Relaxed crystal structures

Zr4GaP (P4/mcc), relaxed in r2SCAN:
{"group": "P4/mcc", "cell": {"a": 6.56, "c": 5.396}, "sites": [["Zr", "8m", 0.1634, 0.3496, 0], ["Ga", "2a", 0, 0, 0.25], ["P", "2c", 0.5, 0.5, 0.25]]}

TbCoGa5 (P4/mmm), relaxed in PBEsol:
{"group": "P4/mmm", "cell": {"a": 4.16, "c": 6.732}, "sites": [["Tb", "1a", 0, 0, 0], ["Co", "1b", 0, 0, 0.5], ["Ga", "1c", 0.5, 0.5, 0], ["Ga", "4i", 0, 0.5, 0.3111]]}

Ti4ZnGa5 (P4/m), relaxed in r2SCAN:
{"group": "P4/m", "cell": {"a": 6.238, "c": 3.966}, "sites": [["Ti", "4j", 0.1258, 0.304, 0], ["Zn", "1b", 0, 0, 0.5], ["Ga", "1c", 0.5, 0.5, 0], ["Ga", "4k", 0.1818, 0.6079, 0.5]]}

Sm2Dy3Ga4 (P21/c), relaxed in r2SCAN:
{"group": "P2_1/c", "cell": {"a": 7.941, "b": 7.932, "c": 7.529, "beta": 106.62}, "sites": [["Sm", "4e", 0.3058, 0.1821, 0.4225], ["Dy", "2a", 0, 0, 0], ["Dy", "4e", 0.2598, 0.6764, 0.2502], ["Ga", "4e", 0.0055, 0.1182, 0.6205], ["Ga", "4e", 0.4198, 0.5287, 0.6317]]}

Ho2Ga3Si (Pmm2), relaxed in r2SCAN:
{"group": "Pmm2", "cell": {"a": 4.037, "b": 4.117, "c": 7.12}, "sites": [["Ho", "1a", 0, 0, 0], ["Ho", "1b", 0, 0.5, 0.4895], ["Ga", "1c", 0.5, 0, 0.3283], ["Ga", "1c", 0.5, 0, 0.6637], ["Ga", "1d", 0.5, 0.5, 0.8288], ["Si", "1d", 0.5, 0.5, 0.1603]]}

Ho2Ga3Si (P6/mmm), relaxed in r2SCAN:
{"group": "P6/mmm", "cell": {"a": 8.217, "c": 4.05}, "sites": [["Ho", "1a", 0, 0, 0], ["Ho", "3f", 0.5, 0, 0], ["Si", "2d", "1/3", "2/3", 0.5], ["Ga", "6m", 0.1678, 0.3356, 0.5]]}
